Relaxed surfaces of NbTi3Ge7Ga (Pmm2)

Miller indices refer to the conventional cell with roughly a = 3.7 Å, b = 3.7 Å, c = 14.4 Å. A slab's termination, or an adsorbate's site, needn't be the most stable one. Unless it was free, the lattice is the bulk crystal's, which may come from another functional.

A (001) slab (1 Ga, 7 Ge, 1 Nb and 3 Ti atoms), relaxed in r2SCAN with the first 4 atoms held:
12
Lattice="3.6583 0 0 0 3.6757 0 0 0 27.3511" pbc="T T F"
Ti 1.829 0 12.134
Ge 0 1.838 12.798
Ge 0 0 14.581
Ti 1.829 1.838 15.103
Ge 1.829 0 7.417
Ti 0 1.838 8.012
Ge 0 0 10.074
Ge 1.829 1.838 10.066
Ga 1.829 0 17.205
Ge 0 1.838 17.213
Nb 0 0 19.301
Ge 1.829 1.838 19.949

A (113) slab (5 Ga, 35 Ge, 5 Nb and 15 Ti atoms), relaxed in r2SCAN with the first 12 atoms held:
60
Lattice="5.186 0 0 2.5561 16.3401 0 0 0 24.2198" pbc="T T F"
Ge 1.29 1.428 11.973
Ti 3.871 6.834 11.951
Ge 5.161 9.603 11.975
Nb 2.556 15.006 11.951
Ge 2.581 4.418 12.117
Ge 5.174 4.405 12.11
Ge 3.859 12.525 12.083
Ga 6.452 12.524 12.082
Ti 2.568 10.063 12.224
Ti 3.883 1.976 12.269
Ge 1.278 7.418 12.267
Ge 5.149 15.569 12.256
Ge 1.229 3.802 7.28
Ge 2.594 6.903 7.341
Ge 5.103 12.022 7.258
Ge 3.801 15.141 7.319
Ge 2.68 1.704 7.378
Ge 5.165 6.928 7.353
Ga 6.406 15.089 7.385
Ge 6.477 9.909 7.502
Ti 3.91 9.404 7.645
Nb 5.27 1.29 7.651
Ti 3.839 4.38 7.816
Ti 2.523 12.452 7.776
Ge 3.84 2.562 9.661
Ge 2.552 5.686 9.74
Ge 5.169 5.667 9.73
Ti 1.29 8.112 9.725
Ge 2.54 10.745 9.699
Ga 3.87 13.802 9.688
Ge 6.445 13.788 9.736
Nb 5.163 16.311 9.735
Ti 5.173 11.268 9.926
Ge 5.2 0.369 9.991
Ti 1.281 3.172 9.98
Ge 3.879 8.559 10.003
Ge 3.87 0.31 14.243
Ti 1.246 5.636 14.259
Ge 2.566 8.506 14.28
Nb 5.128 13.801 14.253
Ge 6.451 11.314 14.411
Ti 1.278 0.688 14.481
Ge 5.191 3.135 14.487
Ge 2.573 3.156 14.482
Ge 3.878 6.262 14.522
Ti 5.156 8.771 14.476
Ga 3.872 11.251 14.49
Ge 2.564 14.431 14.533
Ti 3.923 4.435 16.406
Nb 2.548 12.634 16.398
Ti 2.55 7.461 16.551
Ti 6.398 15.753 16.577
Ge 5.148 7.041 16.728
Ge 3.816 15.237 16.734
Ga 6.348 10.135 16.795
Ge 2.606 1.878 16.853
Ge 5.18 1.867 16.873
Ge 3.743 9.999 16.912
Ge 1.34 4.962 16.965
Ge 5.174 13.07 16.96

A (112) slab (5 Ga, 35 Ge, 5 Nb and 15 Ti atoms), relaxed in r2SCAN with the first 21 atoms held:
60
Lattice="5.186 0 0 -0.0246 15.2769 0 0 0 26.6452" pbc="T T F"
Ti 1.303 1.013 11.258
Nb 2.581 12.969 11.438
Ge -0.012 13.572 11.655
Ga 1.29 10.535 11.938
Ge 3.883 10.536 11.938
Ge 0 7.631 12.268
Ti 2.593 8.123 12.445
Ti 3.896 4.889 12.657
Ge 1.303 5.514 12.882
Ge 0.012 2.511 13.177
Ge 2.605 2.525 13.182
Ge 1.29 14.824 13.486
Ti 3.908 0.133 13.697
Nb 0 12.089 13.877
Ge 2.593 12.692 14.094
Ge 1.303 9.656 14.377
Ga 3.896 9.655 14.377
Ge 2.605 6.751 14.707
Ti 0.012 7.242 14.884
Ti 1.315 4.009 15.096
Ge 3.908 4.633 15.321
Ge 5.076 9.324 7.325
Ge 1.255 7.225 7.839
Ti 2.5 9.655 7.77
Ge 2.578 4.26 8.091
Ge 5.15 4.268 8.093
Ti 3.88 6.764 8.051
Ge 1.235 1.171 8.49
Ge 2.676 14.386 8.841
Ti 3.853 1.834 8.93
Nb 0.072 13.997 9.192
Ge 1.327 11.54 9.281
Ga 3.927 11.509 9.275
Ge 2.554 8.412 9.917
Ti -0.004 8.924 10.033
Ti 1.293 5.805 10.264
Ge 3.888 6.267 10.488
Ge 2.567 3.42 10.641
Ge 5.179 3.399 10.636
Ge 3.837 0.318 11.009
Ge 0.028 1.596 15.729
Ge 2.598 1.611 15.707
Ge 3.87 14.064 15.906
Ti 1.28 14.446 16.067
Nb 2.59 11.242 16.329
Ge 0.02 11.908 16.518
Ga 1.338 8.779 16.811
Ge 3.937 8.805 16.771
Ti 2.531 6.325 17.291
Ti 3.934 3.173 17.441
Ge 5.113 5.853 17.546
Ge 1.348 3.799 17.859
Ge 2.634 0.698 18.241
Ge 0.028 0.689 18.284
Ti 3.872 13.495 18.343
Nb 0.031 10.355 18.622
Ge 1.28 13.018 18.57
Ge 2.646 10.906 19.129
Ge 1.262 7.92 19.189
Ga 3.833 8.009 19.181

A (111) slab (5 Ga, 35 Ge, 5 Nb and 15 Ti atoms), relaxed in r2SCAN with the first 20 atoms held:
60
Lattice="5.186 0 0 2.5807 14.6018 0 0 0 26.742" pbc="T T F"
Ge 2.593 3.548 11.694
Ge 5.186 3.562 11.697
Ge 3.883 10.793 11.684
Ga 6.476 10.792 11.684
Ge 3.896 0.677 12.494
Ge 5.186 7.984 12.495
Ti 1.303 1.29 12.604
Ti 2.593 8.498 12.587
Ti 3.896 5.345 13.336
Nb 5.186 12.648 13.336
Ge 2.593 13.279 13.45
Ge 1.303 5.999 13.454
Ge 2.605 3.102 14.248
Ge 5.198 3.088 14.246
Ga 3.896 10.332 14.236
Ge 6.489 10.333 14.236
Ge 1.315 0.217 15.045
Ge 2.605 7.523 15.046
Ti 5.198 8.038 15.139
Ti 3.908 0.83 15.156
Ge 3.833 1.459 7.343
Ge 5.052 8.867 7.337
Ti 2.485 9.241 7.729
Ti 1.276 1.993 7.757
Ge 2.657 14.047 8.04
Ge 1.233 6.879 8.164
Ti 3.867 6.409 8.482
Nb 5.245 13.766 8.457
Ge 2.567 4.036 8.877
Ga 3.918 11.31 8.894
Ge 6.502 11.339 8.92
Ge 5.145 4.02 8.982
Ge 1.251 1.007 10.032
Ge 2.542 8.356 10.047
Ti 3.875 1.691 10.118
Ti 5.177 8.885 10.08
Ti 1.299 5.808 10.805
Nb 2.613 13.132 10.822
Ge 3.889 6.373 10.977
Ge 5.215 13.64 10.957
Ti 1.334 4.908 15.866
Nb 2.652 12.215 15.878
Ge 3.973 5.655 16.028
Ge 5.282 12.936 16.015
Ge 5.211 2.615 16.832
Ge 3.955 9.896 16.751
Ga 6.541 9.889 16.802
Ge 2.61 2.642 16.859
Ti 1.303 0.31 17.649
Ti 2.57 7.546 17.674
Ge 6.461 14.428 18.033
Ge 5.15 7.16 18.059
Ti 3.954 4.467 18.3
Nb 5.239 11.762 18.317
Ge 1.373 5.141 18.609
Ge 2.662 12.38 18.684
Ge 6.484 9.435 19.309
Ga 3.87 9.547 19.281
Ge 2.681 2.066 19.393
Ge 5.283 2.299 19.382

A (001) slab (1 Ga, 7 Ge, 1 Nb and 3 Ti atoms), relaxed in RPBE with the first 6 atoms held:
12
Lattice="3.7222 0 0 0 3.7388 0 0 0 27.4192" pbc="T T F"
Ge 1.861 0 6.143
Ti 0 1.869 6.741
Ge 0 0 8.822
Ge 1.861 1.869 8.814
Ti 1.861 0 10.914
Ge 0 1.869 11.551
Ge 0 0 13.389
Ti 1.861 1.869 13.882
Ga 1.861 0 16.021
Ge 0 1.869 16.031
Nb 0 0 18.135
Ge 1.861 1.869 18.782

A (001) slab with H added as an adsorbate (4 Ga, 28 Ge, 1 H, 4 Nb and 12 Ti atoms), relaxed in RPBE with the first 24 atoms held:
49
Lattice="0 7.4776 0 -7.4443 -3.7388 0 0 0 27.4192" pbc="T T F"
Ge -5.583 0 6.143
Ge -1.861 0 6.143
Ge -5.583 3.739 6.143
Ge -1.861 3.739 6.143
Ti -3.722 -1.869 6.741
Ti -3.722 1.869 6.741
Ti 0 1.869 6.741
Ti 0 5.608 6.741
Ge -5.583 -1.869 8.814
Ge -3.722 0 8.822
Ge 0 0 8.822
Ge -5.583 1.869 8.814
Ge -1.861 1.869 8.814
Ge -3.722 3.739 8.822
Ge 0 3.739 8.822
Ge -1.861 5.608 8.814
Ti -5.583 0 10.914
Ti -1.861 0 10.914
Ti -5.583 3.739 10.914
Ti -1.861 3.739 10.914
Ge -3.722 -1.869 11.551
Ge -3.722 1.869 11.551
Ge 0 1.869 11.551
Ge 0 5.608 11.551
Ge -7.441 0 13.392
Ge -3.716 0 13.392
Ge -7.441 3.739 13.393
Ge -3.721 3.739 13.392
Ti -5.581 -1.868 13.878
Ti -5.582 1.868 13.878
Ti -1.857 1.871 13.878
Ti -1.857 5.607 13.878
Ge -7.441 -1.858 16.049
Ga -5.574 0 16.022
Ga -1.853 0 16.025
Ge -7.441 1.859 16.049
Ge -3.718 1.87 16.039
Ga -5.583 3.739 16.025
Ga -1.863 3.739 16.021
Ge -3.718 5.608 16.039
Nb -7.441 0 18.146
Nb -3.733 0 18.136
Nb -3.703 3.739 18.137
Nb -7.441 3.739 18.202
Ge -5.571 -1.867 18.785
Ge -5.571 1.868 18.785
Ge -1.866 1.872 18.784
Ge -1.866 5.607 18.784
H -7.44 3.739 20.011

A (001) slab with H added as an adsorbate (4 Ga, 28 Ge, 1 H, 4 Nb and 12 Ti atoms), relaxed in RPBE with the first 24 atoms held:
49
Lattice="0 7.4776 0 -7.4443 -3.7388 0 0 0 27.4192" pbc="T T F"
Ge -5.583 -1.869 6.126
Ge -5.583 1.869 6.126
Ge -1.861 1.869 6.126
Ge -1.861 5.608 6.126
Nb -3.722 0 6.775
Nb 0 0 6.775
Nb -3.722 3.739 6.775
Nb 0 3.739 6.775
Ge -3.722 -1.869 8.879
Ga -5.583 0 8.889
Ga -1.861 0 8.889
Ge -3.722 1.869 8.879
Ge 0 1.869 8.879
Ga -5.583 3.739 8.889
Ga -1.861 3.739 8.889
Ge 0 5.608 8.879
Ti -5.583 -1.869 11.023
Ti -5.583 1.869 11.023
Ti -1.861 1.869 11.023
Ti -1.861 5.608 11.023
Ge -3.722 0 11.531
Ge 0 0 11.531
Ge -3.722 3.739 11.531
Ge 0 3.739 11.531
Ge -3.722 -1.867 13.378
Ge -3.722 1.867 13.378
Ge 0 1.872 13.378
Ge 0 5.606 13.378
Ti -5.583 0 13.976
Ti -1.852 0 13.965
Ti -5.583 3.739 13.966
Ti -1.87 3.739 13.965
Ge -5.583 -1.865 16.108
Ge -3.716 0 16.084
Ge -5.583 1.865 16.108
Ge -1.861 1.869 16.074
Ge -7.438 3.739 16.1
Ge -3.729 3.739 16.1
Ge -0.006 3.739 16.084
Ge -1.861 5.608 16.074
Ti -3.718 -1.858 18.157
Ti -3.718 1.858 18.157
Ti -0.004 1.881 18.157
Ti -0.004 5.597 18.157
Ge -1.841 0 18.731
Ge -1.881 3.739 18.731
Ge -5.583 0 18.767
Ge -5.583 3.739 19.21
H -5.583 3.739 20.791

A (001) slab (4 Ga, 28 Ge, 4 Nb and 12 Ti atoms), relaxed in RPBE with the first 24 atoms held:
48
Lattice="0 7.4776 0 -7.4443 -3.7388 0 0 0 27.4192" pbc="T T F"
Ge -5.583 0 6.143
Ge -1.861 0 6.143
Ge -5.583 3.739 6.143
Ge -1.861 3.739 6.143
Ti -3.722 -1.869 6.741
Ti -3.722 1.869 6.741
Ti 0 1.869 6.741
Ti 0 5.608 6.741
Ge -5.583 -1.869 8.814
Ge -3.722 0 8.822
Ge 0 0 8.822
Ge -5.583 1.869 8.814
Ge -1.861 1.869 8.814
Ge -3.722 3.739 8.822
Ge 0 3.739 8.822
Ge -1.861 5.608 8.814
Ti -5.583 0 10.914
Ti -1.861 0 10.914
Ti -5.583 3.739 10.914
Ti -1.861 3.739 10.914
Ge -3.722 -1.869 11.551
Ge -3.722 1.869 11.551
Ge 0 1.869 11.551
Ge 0 5.608 11.551
Ge -3.722 0 13.391
Ge 0.001 0 13.391
Ge -3.721 3.739 13.391
Ge 0.001 3.739 13.392
Ti -5.583 -1.87 13.88
Ti -5.583 1.87 13.88
Ti -1.86 1.869 13.88
Ti -1.86 5.609 13.88
Ge -7.443 -1.869 16.037
Ge -3.721 -1.869 16.036
Ga -5.582 0 16.021
Ga -1.86 0 16.021
Ge -7.443 1.869 16.037
Ge -3.721 1.87 16.036
Ga -5.583 3.739 16.021
Ga -1.86 3.739 16.021
Nb -7.443 -3.739 18.137
Nb -7.443 0 18.137
Nb -3.721 0 18.137
Nb -3.721 3.739 18.137
Ge -5.582 -1.869 18.79
Ge -5.582 1.87 18.79
Ge -1.86 1.87 18.79
Ge -1.86 5.609 18.79

A (001) slab with N added as an adsorbate (4 Ga, 28 Ge, 1 N, 4 Nb and 12 Ti atoms), relaxed in RPBE with the first 24 atoms held:
49
Lattice="0 7.4776 0 -7.4443 -3.7388 0 0 0 27.4192" pbc="T T F"
Ge -5.583 -1.869 6.126
Ge -5.583 1.869 6.126
Ge -1.861 1.869 6.126
Ge -1.861 5.608 6.126
Nb -3.722 0 6.775
Nb 0 0 6.775
Nb -3.722 3.739 6.775
Nb 0 3.739 6.775
Ge -3.722 -1.869 8.879
Ga -5.583 0 8.889
Ga -1.861 0 8.889
Ge -3.722 1.869 8.879
Ge 0 1.869 8.879
Ga -5.583 3.739 8.889
Ga -1.861 3.739 8.889
Ge 0 5.608 8.879
Ti -5.583 -1.869 11.023
Ti -5.583 1.869 11.023
Ti -1.861 1.869 11.023
Ti -1.861 5.608 11.023
Ge -3.722 0 11.531
Ge 0 0 11.531
Ge -3.722 3.739 11.531
Ge 0 3.739 11.531
Ge -3.722 -1.869 13.386
Ge -3.722 1.869 13.386
Ge 0 1.873 13.378
Ge 0 5.604 13.378
Ti -5.583 0 13.98
Ti -1.862 0 13.97
Ti -5.583 3.739 13.97
Ti -1.862 3.739 13.98
Ge 0 0 16.034
Ge -5.583 -1.871 16.108
Ge -3.727 0 16.111
Ge -5.583 1.871 16.108
Ge -1.862 1.868 16.108
Ge -3.718 3.739 16.111
Ge 0 3.739 16.076
Ge -1.862 5.61 16.108
Ti -3.722 -1.869 18.172
Ti 0 1.818 18.177
Ti -3.722 1.869 18.172
Ti 0 5.66 18.177
Ge -5.594 0 18.765
Ge -1.851 3.739 18.765
Ge -1.978 0 19.154
N 0 0 19.204
Ge -5.466 3.739 19.154

A (001) slab with N added as an adsorbate (4 Ga, 28 Ge, 1 N, 4 Nb and 12 Ti atoms), relaxed in RPBE with the first 24 atoms held:
49
Lattice="0 7.4776 0 -7.4443 -3.7388 0 0 0 27.4192" pbc="T T F"
Ge -5.583 -1.869 6.126
Ge -5.583 1.869 6.126
Ge -1.861 1.869 6.126
Ge -1.861 5.608 6.126
Nb -3.722 0 6.775
Nb 0 0 6.775
Nb -3.722 3.739 6.775
Nb 0 3.739 6.775
Ge -3.722 -1.869 8.879
Ga -5.583 0 8.889
Ga -1.861 0 8.889
Ge -3.722 1.869 8.879
Ge 0 1.869 8.879
Ga -5.583 3.739 8.889
Ga -1.861 3.739 8.889
Ge 0 5.608 8.879
Ti -5.583 -1.869 11.023
Ti -5.583 1.869 11.023
Ti -1.861 1.869 11.023
Ti -1.861 5.608 11.023
Ge -3.722 0 11.531
Ge 0 0 11.531
Ge -3.722 3.739 11.531
Ge 0 3.739 11.531
Ge -7.444 -1.869 13.372
Ge -3.723 1.87 13.372
Ge -3.721 5.608 13.393
Ge -0.002 5.608 13.393
Ti -5.574 -0.002 13.956
Ti -1.861 -0.007 13.983
Ti -5.592 3.737 13.956
Ti -1.861 3.743 13.969
Ge -1.861 1.878 16.031
Ge -5.58 -1.871 16.06
Ge -3.712 0.004 16.127
Ge -0.011 0.004 16.127
Ge -5.586 1.867 16.06
Ge -3.721 3.739 16.081
Ge -0.001 3.739 16.081
Ge -1.861 5.61 16.176
Ti -7.357 1.82 18.155
Ti -3.693 1.948 18.152
Ti -0.03 1.948 18.152
Ti -3.81 5.559 18.155
Ge -5.491 0.019 18.763
Ge -5.676 3.757 18.763
Ge -1.861 3.842 19.049
N -1.861 1.888 19.198
Ge -1.861 -0.02 19.625
